Relaxed structures from a DFT study of the asymmetric 48.9° grain boundary (1 -4 0)/(-10 -2 7) (Σ51) in CsCl-type OsAl

They can include metastable forms and reference structures, such as a clean host or a free molecule. Learned potentials proposed many of the starting structures, and made any amorphous part.

A form of the boundary (123 Al and 123 Os atoms), relaxed in r2SCAN:
246
Lattice="8.9927 0 0.0007 0 12.3593 0.0104 1.3467 3.4262 30.5361" pbc="T T T"
Al 0 0 0
Al 2.988 0.005 0.007
Os 1.5 7.64 0.37
Os 7.493 7.643 0.37
Os 4.5 7.65 0.368
Al 2.994 2.912 0.76
Al 5.999 2.919 0.753
Al 8.986 2.927 0.752
Os 1.49 10.537 1.066
Os 4.496 10.542 1.061
Os 7.51 10.529 1.055
Al 2.996 5.793 1.434
Al 5.996 5.793 1.426
Al 8.995 5.794 1.418
Os 1.476 1.118 1.849
Os 4.5 1.108 1.838
Os 7.502 1.121 1.833
Al 3.015 8.723 2.179
Al 5.99 8.726 2.177
Al 8.992 8.719 2.177
Os 1.472 3.985 2.578
Os 4.503 3.984 2.579
Os 7.51 4.001 2.586
Al 6.05 11.609 2.841
Al 2.958 11.634 2.877
Al 8.981 11.652 2.903
Os 1.469 6.852 3.238
Os 4.51 6.854 3.218
Os 7.519 6.853 3.238
Al 2.98 2.234 3.705
Al 6.021 2.266 3.715
Al 8.965 2.243 3.785
Os 1.497 9.823 3.942
Os 7.49 9.814 3.967
Os 4.523 9.864 4.022
Al 3.006 5.051 4.325
Al 6.015 5.081 4.378
Al 8.97 5.065 4.458
Os 4.554 12.707 4.597
Os 1.464 12.769 4.754
Os 7.45 12.754 4.774
Al 6.041 7.949 4.904
Al 3.002 7.97 4.876
Al 8.963 7.967 5.016
Os 1.535 3.334 5.703
Os 7.394 3.373 5.705
Al 8.978 10.934 5.652
Al 3.005 10.98 5.74
Os 4.484 3.449 5.775
Al 6.039 10.946 5.871
Os 1.689 6.186 6.166
Os 4.518 6.191 6.237
Al 3.129 1.35 6.312
Os 7.294 6.227 6.41
Al 5.908 1.465 6.473
Al 8.834 1.371 6.653
Os 4.55 8.891 6.685
Os 1.604 9.049 6.686
Os 7.341 9.008 6.874
Al 8.983 4.596 7.277
Os 3.135 4.602 7.761
Al 9.224 7.344 7.757
Os 1.831 12.077 7.826
Os 5.755 4.594 7.916
Al 1.672 2.43 8.097
Al 9.045 10.276 8.071
Os 3.071 7.204 8.177
Os 5.706 7.225 8.317
Os 4.288 2.26 8.376
Al 3.066 9.883 8.394
Al 4.362 12.14 8.394
Os 5.627 10.02 8.855
Al 6.703 2.244 9.001
Al 7.118 11.946 9.167
Os 7.882 6.027 9.264
Al 7.701 8.653 9.444
Os 8.993 1.265 9.556
Al 8.767 3.763 9.777
Os 1.243 8.649 9.768
Al 1.552 6.039 9.998
Al 0.837 11.268 10.125
Os 2.283 3.579 10.154
Os 4.166 5.756 10.201
Al 2.65 13.386 10.26
Al 3.728 8.322 10.55
Os 3.241 10.895 10.532
Os 5.213 12.943 10.743
Al 4.735 3.192 10.755
Os 6.123 7.804 11.044
Al 6.589 5.286 11.288
Al 5.663 10.414 11.287
Os 7.179 2.766 11.444
Os 8.159 10.041 11.578
Al 7.694 12.622 11.648
Al 8.672 7.494 11.694
Os 9.16 4.989 11.866
Al 0.687 2.433 11.972
Al 1.662 9.706 12.237
Os 1.213 12.304 12.228
Os 2.17 7.183 12.281
Al 2.703 4.682 12.428
Os 3.167 2.12 12.564
Al 3.73 11.944 12.784
Al 4.649 6.77 12.885
Os 4.142 9.328 12.906
Os 5.165 4.241 13.051
Al 5.635 1.681 13.174
Al 6.668 8.977 13.444
Os 6.198 11.536 13.406
Os 7.157 6.459 13.528
Al 7.667 3.928 13.7
Os 8.173 13.721 13.847
Os 9.168 8.628 14.038
Al 8.673 11.15 13.956
Al 0.677 6.11 14.163
Os 1.177 3.56 14.275
Al 1.69 13.378 14.452
Os 2.182 10.806 14.554
Os 3.179 5.73 14.745
Al 2.641 8.246 14.677
Al 3.659 3.171 14.855
Os 4.184 13.007 15.057
Al 4.666 10.45 15.194
Al 5.676 5.361 15.339
Os 5.171 7.906 15.267
Os 6.158 2.804 15.477
Al 6.683 12.64 15.678
Os 7.163 10.081 15.788
Al 7.701 7.565 15.856
Os 8.16 5.005 15.979
Al 8.652 2.434 16.081
Os 9.165 12.251 16.258
Al 9.665 9.701 16.37
Os 1.174 7.183 16.495
Al 1.669 4.661 16.577
Os 2.169 2.09 16.686
Al 2.675 11.883 16.833
Os 3.185 9.352 17.005
Os 4.144 4.275 17.127
Al 3.674 6.834 17.089
Al 4.707 14.13 17.359
Os 5.177 11.57 17.482
Os 6.2 6.484 17.627
Al 5.693 9.041 17.648
Al 6.612 3.867 17.749
Os 7.174 13.691 17.969
Al 7.639 11.129 18.105
Os 9.129 3.507 18.305
Al 8.68 6.105 18.296
Os 8.172 8.628 18.252
Al 9.654 13.379 18.561
Os 1.181 10.822 18.668
Al 1.67 8.318 18.839
Al 2.647 3.189 18.885
Os 2.183 5.77 18.955
Os 3.163 13.045 19.089
Al 4.679 5.397 19.246
Al 3.753 10.525 19.245
Os 4.219 8.007 19.489
Os 5.129 2.868 19.79
Al 5.607 12.62 19.778
Os 7.101 4.916 20.001
Al 6.614 7.489 19.983
Al 7.692 2.425 20.273
Os 6.176 10.055 20.332
Al 9.505 4.543 20.408
Os 8.059 12.232 20.38
Al 8.79 9.772 20.535
Os 9.099 7.162 20.765
Al 1.575 12.048 20.756
Os 1.349 14.546 20.977
Al 2.641 7.158 21.089
Os 2.46 9.784 21.269
Al 3.224 3.865 21.366
Al 3.639 13.567 21.532
Os 4.715 5.791 21.678
Al 5.979 3.672 22.139
Al 7.276 5.928 22.139
Os 4.636 8.586 22.216
Os 6.054 13.551 22.158
Os 7.27 8.607 22.356
Al 8.67 13.381 22.436
Al 1.297 5.535 22.462
Os 4.587 11.218 22.617
Os 8.511 3.734 22.707
Al 1.118 8.468 22.776
Os 7.207 11.21 22.772
Al 1.359 11.215 23.256
Os 3.001 6.804 23.659
Os 8.738 6.762 23.847
Os 5.792 6.92 23.848
Al 1.508 14.44 23.88
Os 3.048 9.585 24.123
Al 4.434 14.346 24.06
Al 7.213 14.461 24.221
Os 5.824 9.62 24.296
Os 8.653 9.625 24.367
Al 4.303 4.865 24.662
Al 7.337 4.831 24.794
Os 2.948 12.439 24.828
Os 5.858 12.362 24.758
Os 8.807 12.477 24.83
Al 1.364 4.877 24.881
Al 1.379 7.844 25.517
Al 4.301 7.862 25.63
Al 7.34 7.841 25.657
Os 8.878 3.042 25.779
Os 2.892 3.057 25.759
Os 5.787 3.105 25.937
Al 1.372 10.747 26.075
Al 4.327 10.73 26.155
Al 7.336 10.76 26.208
Os 5.819 5.948 26.511
Os 2.852 5.997 26.566
Os 8.845 5.988 26.591
Al 1.377 13.568 26.748
Al 4.321 13.545 26.818
Al 7.362 13.577 26.828
Os 2.823 8.959 27.295
Os 5.832 8.957 27.315
Os 8.873 8.96 27.295
Al 1.361 4.159 27.63
Al 4.292 4.202 27.692
Al 7.384 4.178 27.657
Os 2.832 11.81 27.947
Os 5.839 11.827 27.954
Os 8.87 11.827 27.955
Al 1.35 7.092 28.356
Al 4.352 7.085 28.356
Al 7.327 7.088 28.354
Os 2.84 14.69 28.7
Os 5.842 14.703 28.695
Os 8.866 14.693 28.684
Al 1.347 10.017 29.116
Al 4.346 10.018 29.107
Al 7.346 10.019 29.099
Os 2.832 5.282 29.478
Os 5.846 5.269 29.472
Os 8.852 5.275 29.467
Al 1.356 12.884 29.781
Al 4.343 12.892 29.78
Al 7.347 12.899 29.773
Os 2.849 8.168 30.163
Os 5.842 8.161 30.165
Os 8.841 8.171 30.163
Al 7.354 3.447 30.515

A form of the boundary (123 Al and 123 Os atoms), relaxed in r2SCAN:
246
Lattice="8.9927 0 -0.0055 0 12.3593 0.0062 1.2593 3.2889 30.6048" pbc="T T T"
Al 0 0 0
Al 5.977 0.019 -0.007
Al 2.996 12.356 0.006
Os 1.505 7.638 0.367
Os 4.501 7.645 0.374
Os 7.485 7.636 0.371
Al 2.993 2.909 0.741
Al 5.997 2.912 0.74
Al 8.99 2.915 0.733
Os 1.487 10.541 1.08
Os 4.499 10.539 1.079
Os 7.506 10.539 1.076
Al 3.001 5.803 1.446
Al 5.992 5.794 1.444
Al 8.996 5.806 1.425
Os 1.493 1.096 1.823
Os 4.491 1.099 1.823
Os 7.497 1.107 1.818
Al 3.002 8.729 2.189
Al 6.006 8.734 2.198
Al 8.989 8.724 2.18
Os 1.477 3.99 2.546
Os 4.493 3.978 2.564
Os 7.515 3.996 2.557
Al 2.962 11.624 2.896
Al 6.038 11.61 2.867
Al 8.989 11.661 2.923
Os 1.475 6.885 3.244
Os 4.512 6.872 3.243
Os 7.517 6.87 3.245
Al 2.945 2.198 3.675
Al 6.018 2.223 3.662
Al 9.019 2.171 3.687
Os 1.478 9.831 3.976
Os 4.506 9.837 4.017
Os 7.526 9.85 4.005
Al 2.977 5.079 4.312
Al 6.015 5.077 4.363
Al 9.011 5.103 4.415
Os 4.544 12.711 4.617
Os 1.465 12.721 4.78
Os 7.461 12.723 4.806
Al 2.966 7.985 4.944
Al 6.066 8.001 4.944
Al 8.972 7.996 5.057
Os 4.384 3.33 5.548
Os 7.551 3.284 5.486
Os 1.523 3.317 5.706
Al 3.014 10.935 5.768
Al 5.984 10.927 5.828
Al 9.008 10.917 5.883
Os 1.666 6.173 6.218
Os 4.489 6.232 6.199
Os 7.411 6.301 6.313
Al 3.12 1.303 6.36
Al 5.921 1.52 6.459
Al 8.879 1.355 6.641
Os 4.543 8.892 6.731
Os 1.556 9.071 6.777
Os 7.353 9.108 6.943
Al 5.994 4.368 7.037
Al 8.96 4.591 7.263
Os 3.148 4.595 7.715
Al 9.176 7.376 7.776
Os 1.794 12.049 7.803
Al 1.661 2.436 8.108
Os 3.093 7.176 8.207
Al 7.584 11.548 8.265
Os 4.31 2.255 8.424
Os 5.739 7.266 8.351
Al 3.038 9.876 8.423
Al 4.365 12.126 8.46
Os 5.64 9.988 8.898
Al 6.596 1.707 9.224
Os 5.847 4.396 9.365
Os 7.903 6.052 9.384
Al 7.809 8.809 9.434
Os 8.995 1.134 9.51
Al 8.641 3.671 9.779
Os 1.267 8.51 9.825
Al 1.469 5.955 9.984
Al 0.727 11.029 9.951
Os 2.215 3.541 10.171
Os 4.088 5.748 10.275
Al 2.575 13.333 10.277
Al 3.729 8.329 10.579
Os 3.166 10.848 10.558
Os 5.067 12.841 10.877
Al 4.567 2.977 10.967
Os 6.133 7.803 11.034
Al 5.618 10.352 11.314
Os 7.077 2.723 11.452
Al 6.674 5.303 11.53
Al 7.597 12.531 11.524
Os 8.123 9.967 11.642
Al 8.639 7.414 11.714
Os 9.169 4.897 11.906
Al 0.602 2.332 11.96
Os 1.109 12.195 12.159
Os 2.147 7.101 12.279
Al 1.616 9.634 12.258
Al 2.683 4.603 12.472
Os 3.059 2.008 12.661
Al 3.621 11.843 12.848
Al 4.629 6.721 12.916
Os 4.097 9.254 12.926
Al 5.578 1.613 13.225
Os 5.116 4.182 13.156
Os 6.148 11.483 13.412
Al 6.605 8.923 13.485
Os 7.137 6.423 13.649
Al 7.631 3.847 13.731
Os 8.112 13.651 13.828
Al 8.626 11.103 13.981
Os 9.104 8.561 14.068
Al 0.657 6.046 14.194
Os 1.13 3.473 14.292
Al 1.599 13.263 14.483
Os 2.106 10.711 14.597
Al 2.577 8.144 14.661
Os 3.134 5.644 14.79
Al 3.597 3.084 14.929
Os 4.114 12.924 15.092
Al 4.614 10.372 15.188
Os 5.117 7.832 15.302
Al 5.62 5.292 15.416
Os 6.119 2.74 15.512
Al 6.636 12.579 15.675
Os 7.099 10.02 15.814
Al 7.656 7.519 15.943
Os 8.127 4.953 16.006
Al 8.634 2.4 16.121
Os 9.104 12.191 16.312
Al 9.576 9.617 16.41
Os 1.129 7.103 16.536
Al 1.608 4.56 16.623
Os 2.121 2.013 16.776
Al 2.602 11.817 16.873
Os 3.096 9.24 16.955
Al 3.628 6.74 17.119
Os 4.085 4.181 17.192
Os 5.118 11.481 17.448
Al 4.655 14.05 17.379
Os 6.136 6.41 17.678
Al 5.604 8.943 17.688
Al 6.612 3.821 17.756
Os 7.174 13.656 17.943
Al 7.55 11.061 18.132
Al 8.617 6.029 18.346
Os 8.087 8.562 18.325
Os 9.124 3.469 18.445
Al 9.631 13.332 18.644
Os 1.065 10.767 18.698
Al 1.594 8.249 18.89
Os 2.11 5.696 18.961
Al 2.636 3.132 19.08
Al 3.559 10.361 19.073
Os 3.156 12.941 19.152
Al 4.616 5.311 19.29
Os 4.1 7.861 19.57
Al 5.666 12.687 19.637
Os 5.166 2.822 19.727
Os 7.067 4.815 20.045
Al 6.504 7.335 20.025
Al 7.658 2.331 20.327
Os 6.145 9.916 20.329
Os 8.018 12.122 20.433
Al 8.764 9.709 20.62
Al 9.506 4.634 20.653
Os 8.966 7.153 20.779
Al 1.592 11.993 20.825
Os 1.238 14.53 21.094
Al 2.424 6.855 21.17
Os 2.33 9.611 21.22
Os 4.386 11.268 21.239
Al 3.638 13.956 21.38
Os 4.593 5.676 21.706
Al 5.868 3.538 22.144
Al 7.195 5.788 22.181
Os 5.923 13.408 22.18
Al 2.649 4.116 22.338
Os 4.494 8.398 22.253
Os 7.14 8.487 22.397
Al 8.572 13.228 22.496
Os 8.439 3.615 22.801
Al 1.057 8.288 22.828
Os 7.085 11.069 22.889
Al 1.273 11.072 23.341
Al 4.24 11.295 23.567
Os 2.88 6.556 23.661
Os 8.677 6.592 23.827
Os 5.69 6.772 23.873
Al 1.354 14.309 23.963
Al 4.313 14.144 24.145
Al 7.113 14.361 24.244
Os 2.822 9.362 24.291
Os 5.744 9.431 24.405
Os 8.567 9.491 24.386
Al 1.225 4.747 24.721
Al 4.25 4.736 24.776
Al 7.219 4.729 24.836
Os 8.71 12.346 24.898
Os 5.849 12.333 25.056
Os 2.682 12.38 25.118
Al 1.261 7.668 25.547
Al 4.167 7.663 25.66
Al 7.267 7.678 25.66
Os 2.772 2.941 25.798
Os 8.768 2.942 25.824
Os 5.689 2.952 25.987
Al 1.222 10.56 26.189
Al 4.218 10.586 26.241
Al 7.257 10.585 26.292
Os 2.707 5.814 26.599
Os 5.727 5.826 26.587
Os 8.755 5.832 26.628
Al 4.215 13.44 26.942
Al 1.215 13.493 26.917
Al 7.288 13.465 26.929
Os 2.716 8.793 27.358
Os 5.721 8.791 27.361
Os 8.758 8.779 27.36
Al 1.245 4.002 27.681
Al 7.271 4.039 27.708
Al 4.195 4.054 27.736
Os 2.718 11.667 28.047
Os 5.74 11.685 28.039
Os 8.756 11.673 28.058
Al 1.244 6.939 28.424
Al 4.227 6.93 28.405
Al 7.231 6.935 28.415
Os 2.736 14.557 28.786
Os 5.742 14.565 28.781
Os 8.74 14.567 28.781
Al 1.238 9.858 29.179
Al 4.242 9.87 29.16
Al 7.232 9.861 29.158
Os 2.727 5.124 29.528
Os 5.734 5.124 29.525
Os 8.746 5.122 29.524
Al 1.243 12.749 29.871
Al 4.236 12.752 29.864
Al 7.24 12.755 29.863
Os 2.748 8.027 30.233
Os 5.732 8.019 30.23
Os 8.728 8.025 30.237

A form of the boundary (121 Al and 121 Os atoms), relaxed in r2SCAN:
242
Lattice="8.9927 0 -0.0065 0 12.3593 0.0111 1.252 3.0717 30.3142" pbc="T T T"
Al 0 0 0
Al 2.987 12.359 0.015
Os 1.497 7.63 0.357
Os 4.499 7.634 0.358
Os 7.495 7.629 0.36
Al 6.001 2.919 0.748
Al 2.99 2.92 0.751
Al 8.99 2.928 0.75
Os 1.486 10.533 1.064
Os 4.5 10.54 1.057
Os 7.51 10.529 1.056
Al 5.994 5.805 1.45
Al 9.003 5.811 1.449
Al 2.989 5.806 1.46
Os 1.482 1.115 1.836
Os 4.495 1.11 1.828
Os 7.505 1.117 1.831
Al 3.006 8.705 2.16
Al 6.001 8.71 2.169
Al 8.988 8.704 2.168
Os 1.476 3.987 2.575
Os 4.5 3.979 2.572
Os 7.511 4.002 2.577
Al 6.045 11.615 2.834
Al 2.952 11.631 2.869
Al 8.997 11.652 2.902
Os 1.477 6.883 3.284
Os 4.499 6.876 3.257
Os 7.513 6.865 3.271
Al 2.969 2.224 3.695
Al 6.033 2.252 3.699
Al 8.974 2.222 3.756
Os 1.496 9.802 3.934
Os 4.506 9.852 3.948
Os 7.506 9.841 3.955
Al 3.008 5.052 4.32
Al 6.003 5.079 4.358
Al 8.975 5.071 4.438
Os 4.549 12.714 4.58
Os 1.478 12.727 4.745
Os 7.466 12.722 4.774
Al 6.03 7.999 4.934
Al 3.031 8.029 4.974
Al 8.924 7.999 5.061
Os 7.402 3.376 5.649
Os 1.54 3.316 5.669
Os 4.48 3.419 5.744
Al 3.047 10.904 5.748
Al 9.036 10.883 5.737
Al 5.971 10.916 5.756
Os 1.682 6.176 6.165
Os 4.522 6.158 6.224
Al 3.131 1.292 6.31
Os 7.285 6.227 6.381
Al 5.931 1.47 6.452
Al 8.854 1.427 6.554
Os 1.533 9.062 6.73
Os 4.613 8.905 6.81
Os 7.316 9.141 6.922
Al 8.986 4.584 7.238
Os 3.134 4.552 7.737
Al 9.139 7.37 7.719
Os 1.721 12.001 7.718
Os 5.756 4.564 7.863
Al 1.657 2.38 8.031
Al 7.831 11.527 7.984
Os 3.051 7.176 8.125
Os 4.287 2.183 8.339
Os 5.717 7.157 8.354
Al 2.986 9.808 8.395
Al 4.329 12.007 8.421
Al 6.596 1.595 9.1
Os 7.898 5.951 9.218
Al 7.66 8.837 9.337
Os 8.999 1.076 9.432
Al 8.583 3.579 9.646
Os 1.233 8.436 9.767
Al 1.511 5.876 9.884
Al 0.709 10.937 9.861
Os 2.194 3.447 10.092
Os 4.131 5.594 10.148
Al 2.543 13.264 10.167
Al 3.7 8.144 10.487
Os 3.182 10.792 10.486
Al 4.665 3.064 10.695
Os 5.03 12.82 10.76
Os 6.127 7.648 10.931
Al 5.659 10.25 10.979
Al 6.551 5.103 11.164
Al 7.567 12.374 11.343
Os 7.107 2.552 11.36
Os 8.124 9.869 11.541
Al 8.623 7.316 11.575
Os 9.105 4.804 11.755
Al 0.62 2.252 11.861
Os 1.093 12.102 12.051
Os 2.126 7.003 12.199
Al 1.62 9.529 12.161
Al 2.65 4.515 12.352
Os 3.09 1.956 12.485
Os 4.127 9.197 12.743
Al 3.628 11.784 12.747
Al 4.613 6.625 12.784
Os 5.118 4.091 12.963
Al 5.558 1.506 13.099
Os 6.134 11.351 13.24
Al 6.603 8.795 13.336
Os 7.116 6.273 13.438
Al 7.625 3.743 13.588
Os 8.101 13.518 13.688
Os 9.106 8.436 13.947
Al 8.608 10.985 13.855
Al 0.634 5.921 14.046
Os 1.126 3.37 14.176
Al 1.616 13.193 14.332
Al 2.614 8.09 14.538
Os 2.1 10.632 14.458
Os 3.135 5.565 14.649
Al 3.607 3.01 14.782
Os 4.109 12.837 14.968
Al 4.602 10.273 15.051
Os 5.111 7.729 15.156
Os 6.114 2.621 15.344
Al 5.621 5.185 15.261
Al 6.616 12.448 15.53
Os 7.088 9.893 15.663
Al 7.609 7.368 15.774
Os 8.123 4.826 15.854
Al 8.607 2.265 15.981
Os 9.097 12.088 16.136
Al 9.589 9.537 16.266
Os 1.117 7.023 16.365
Al 1.615 4.473 16.457
Os 2.121 1.94 16.625
Al 2.598 11.716 16.724
Os 3.106 9.185 16.874
Al 3.62 6.663 16.976
Os 4.088 4.107 17.072
Al 4.664 13.952 17.213
Os 5.105 11.367 17.349
Al 5.61 8.833 17.528
Al 6.595 3.674 17.565
Os 6.095 6.262 17.57
Os 7.132 13.502 17.827
Al 7.573 10.943 17.961
Os 8.097 8.455 18.113
Al 8.602 5.929 18.151
Os 9.129 3.356 18.261
Al 9.603 13.206 18.452
Os 1.118 10.655 18.557
Al 1.6 8.142 18.738
Os 2.099 5.589 18.772
Al 2.656 3.085 18.969
Os 3.115 12.906 18.953
Al 3.671 10.355 19.148
Al 4.563 5.208 19.333
Os 4.095 7.81 19.382
Os 5.192 2.638 19.552
Al 5.557 12.394 19.617
Os 7.041 4.666 19.826
Al 6.523 7.314 19.826
Al 7.68 2.194 20.146
Os 6.092 9.864 20.164
Os 8.029 12.011 20.22
Al 8.712 9.582 20.428
Al 9.514 4.522 20.451
Os 8.989 7.022 20.545
Al 1.64 11.879 20.667
Os 1.223 14.382 20.88
Al 2.563 6.621 20.975
Os 2.325 9.508 21.094
Al 3.627 13.863 21.213
Al 5.894 3.451 21.891
Al 7.237 5.65 21.917
Os 4.506 8.301 21.958
Os 5.936 13.275 21.973
Os 7.171 8.282 22.187
Al 2.392 3.931 22.328
Al 8.565 13.079 22.281
Os 4.467 10.894 22.449
Os 8.501 3.457 22.594
Al 1.084 8.088 22.594
Os 7.089 10.906 22.575
Al 1.237 10.874 23.075
Os 2.907 6.317 23.39
Os 5.61 6.553 23.502
Os 8.69 6.396 23.582
Al 1.369 14.031 23.758
Os 2.938 9.231 23.931
Al 4.292 13.988 23.86
Al 7.092 14.166 24.002
Os 5.701 9.3 24.089
Os 8.541 9.282 24.147
Al 4.252 4.542 24.557
Al 1.187 4.575 24.575
Al 7.176 4.554 24.565
Os 5.743 12.039 24.568
Os 8.683 12.142 24.643
Os 2.821 12.082 24.664
Al 7.192 7.43 25.338
Al 1.298 7.459 25.251
Al 4.193 7.459 25.378
Os 2.757 2.736 25.538
Os 8.744 2.731 25.567
Os 5.673 2.744 25.732
Al 1.248 10.387 25.874
Al 4.219 10.379 25.954
Al 7.215 10.406 25.993
Os 2.716 5.617 26.357
Os 5.716 5.606 26.364
Os 8.727 5.656 26.379
Al 1.248 13.236 26.556
Al 4.189 13.206 26.613
Al 7.254 13.235 26.617
Os 2.71 8.594 27.041
Os 8.745 8.575 27.028
Os 5.724 8.583 27.055
Al 1.226 3.806 27.41
Al 7.27 3.827 27.444
Al 4.178 3.843 27.478
Os 2.711 11.456 27.735
Os 5.722 11.479 27.74
Os 8.747 11.471 27.737
Al 4.222 6.748 28.143
Al 1.235 6.754 28.145
Al 7.217 6.753 28.153
Os 2.717 14.341 28.481
Os 5.727 14.348 28.484
Os 8.74 14.343 28.476
Al 1.22 9.647 28.864
Al 4.229 9.653 28.863
Al 7.234 9.652 28.853
Os 8.737 4.925 29.249
Os 2.712 4.929 29.256
Os 5.723 4.919 29.255
Al 1.233 12.53 29.562
Al 4.221 12.539 29.564
Al 7.233 12.538 29.561
Os 2.728 7.83 29.952
Os 5.723 7.824 29.955
Os 8.725 7.828 29.956
Al 7.235 3.1 30.298
